Relaxed structures: I4/mmm In(101) on Pm-3m NbIr3(100)

5 cells of In(101) on 3 of NbIr3(100), with [10-1] along [011]; the film is strained by −0.2% and −4.6% in the plane and +4.1% along its normal. The learned potential PET-MAD placed the film on the substrate, for up to three pairs of terminations. DFT then relaxed up to 6 Å on each side of the interface, with the rest of the substrate held and the rest of the film rigid, and the same atoms of each slab alone.

The interface (In25Ir27Nb9), relaxed in r2SCAN+rVV10:
61
Lattice="3.8878 3.8878 0 -7.7755 3.8878 0 0 0 36" pbc="T T F"
Ir -1.941 1.939 6.537
Nb -7.77 3.886 6.518
Nb -3.882 3.886 6.518
Nb 0.006 3.886 6.518
Ir -5.828 5.827 6.537
Ir -1.941 5.827 6.537
Ir 0.002 1.939 8.404
Ir -5.829 3.886 8.404
Ir -1.942 3.886 8.404
Ir 1.946 3.886 8.404
Ir -3.886 5.826 8.404
Ir 0.002 5.826 8.404
Ir -1.944 1.942 10.367
Nb -7.773 3.888 10.415
Nb -3.886 3.888 10.415
Nb 0.002 3.888 10.415
Ir -5.832 5.83 10.367
Ir -1.944 5.83 10.367
Ir 0.005 1.939 12.294
Ir -5.834 3.89 12.296
Ir -1.943 3.886 12.299
Ir 1.948 3.883 12.296
Ir -3.891 5.834 12.295
Ir 0 5.83 12.296
Ir -1.929 1.929 14.25
Ir -1.958 5.843 14.25
Ir 1.944 1.943 14.287
Nb -3.882 3.882 14.33
Nb -0.005 3.892 14.329
Nb -3.888 7.773 14.337
Ir -0.008 1.952 16.149
Ir -5.823 3.875 16.149
Ir -1.942 3.886 16.102
Ir 0 5.831 16.102
Ir 1.934 3.898 16.15
Ir -3.881 5.82 16.151
In -2.19 2.195 18.209
In 3.883 3.889 18.186
In -1.714 5.586 18.203
In 0.704 3.191 18.465
In -4.625 4.605 18.47
In -2.273 2.388 21.143
In -1.515 5.504 21.131
In 0.042 0.05 21.165
In 0.815 3.195 21.338
In -4.62 4.716 21.34
In -0.559 1.86 23.956
In 2.551 2.637 23.956
In -6.002 3.415 23.956
In -2.892 4.192 23.956
In 0.218 4.97 23.956
In 1.274 1.352 26.723
In -4.169 2.907 26.723
In -1.059 3.685 26.723
In 2.051 4.462 26.723
In -3.392 6.017 26.723
In -0.011 0.071 29.499
In -2.344 2.404 29.499
In 0.767 3.181 29.499
In -4.676 4.736 29.499
In -1.566 5.514 29.499

The strained slab of I4/mmm In(101) alone (In25), relaxed in r2SCAN+rVV10:
25
Lattice="3.8878 3.8878 0 -7.7755 3.8878 0 0 0 25.6" pbc="T T F"
In 1.262 1.64 7.284
In -4.177 3.199 7.293
In -1.07 3.975 7.291
In 2.038 4.75 7.286
In -3.401 6.308 7.293
In -0.06 0.285 10.021
In -2.391 2.617 10.023
In 0.72 3.394 10.02
In -4.726 4.949 10.023
In -1.614 5.726 10.024
In -0.623 2.108 12.792
In 2.488 2.885 12.792
In -6.066 3.663 12.792
In -2.955 4.44 12.792
In 0.155 5.218 12.792
In 1.211 1.6 15.559
In -4.232 3.155 15.559
In -1.122 3.933 15.559
In 1.988 4.71 15.559
In -3.455 6.265 15.559
In -0.074 0.319 18.336
In -2.407 2.652 18.336
In 0.704 3.429 18.336
In -4.739 4.985 18.336
In -1.629 5.762 18.336

The interface (In25Ir27Nb9), relaxed in r2SCAN+rVV10:
61
Lattice="3.8878 3.8878 0 -7.7755 3.8878 0 0 0 38.4" pbc="T T F"
Ir -3.885 1.945 7.671
Ir 0.003 1.945 7.671
Ir -5.828 3.885 7.672
Ir -1.94 3.885 7.672
Ir 1.948 3.885 7.672
Ir -3.885 5.832 7.671
Nb 0.002 0.001 9.435
Nb -3.886 3.889 9.435
Nb 0.002 3.889 9.435
Ir -1.944 1.942 9.495
Ir -5.832 5.83 9.495
Ir -1.944 5.83 9.495
Ir 0 1.942 11.473
Ir -5.833 3.887 11.473
Ir -1.945 3.887 11.473
Ir 1.943 3.887 11.473
Ir -3.888 5.83 11.473
Ir 0 5.83 11.473
Nb -3.887 3.888 13.349
Nb 0 0.001 13.351
Ir -1.948 1.941 13.406
Ir 1.945 1.945 13.403
Nb -0.003 3.886 13.351
Ir -1.944 5.831 13.404
Ir -3.888 1.948 15.392
Ir -0.004 1.945 15.373
Ir -5.836 3.89 15.372
Ir -1.947 3.883 15.375
Ir 1.944 3.889 15.392
Ir -3.89 5.823 15.384
Nb -3.898 3.881 17.222
Nb 0.016 3.902 17.212
Nb 3.878 3.88 17.212
Ir 1.932 1.932 17.285
Ir -1.929 1.962 17.311
Ir -1.954 5.827 17.278
In 0.073 1.919 19.448
In -2.041 4.119 19.491
In -5.643 3.482 19.552
In -4.492 6.214 19.615
In 0.855 5.133 19.707
In 0.121 1.888 22.388
In -2.212 4.213 22.427
In -5.335 3.473 22.469
In -4.542 6.578 22.5
In 0.902 5.003 22.567
In -3.49 2.801 25.198
In -0.379 3.579 25.198
In 2.731 4.356 25.198
In -5.822 5.134 25.198
In -2.712 5.911 25.198
In -1.656 2.293 27.965
In 1.454 3.071 27.965
In -7.099 3.849 27.965
In -3.989 4.626 27.965
In -0.879 5.404 27.965
In 0.169 1.79 30.742
In -5.274 3.345 30.742
In -2.163 4.123 30.742
In 0.947 4.9 30.742
In -4.496 6.455 30.742
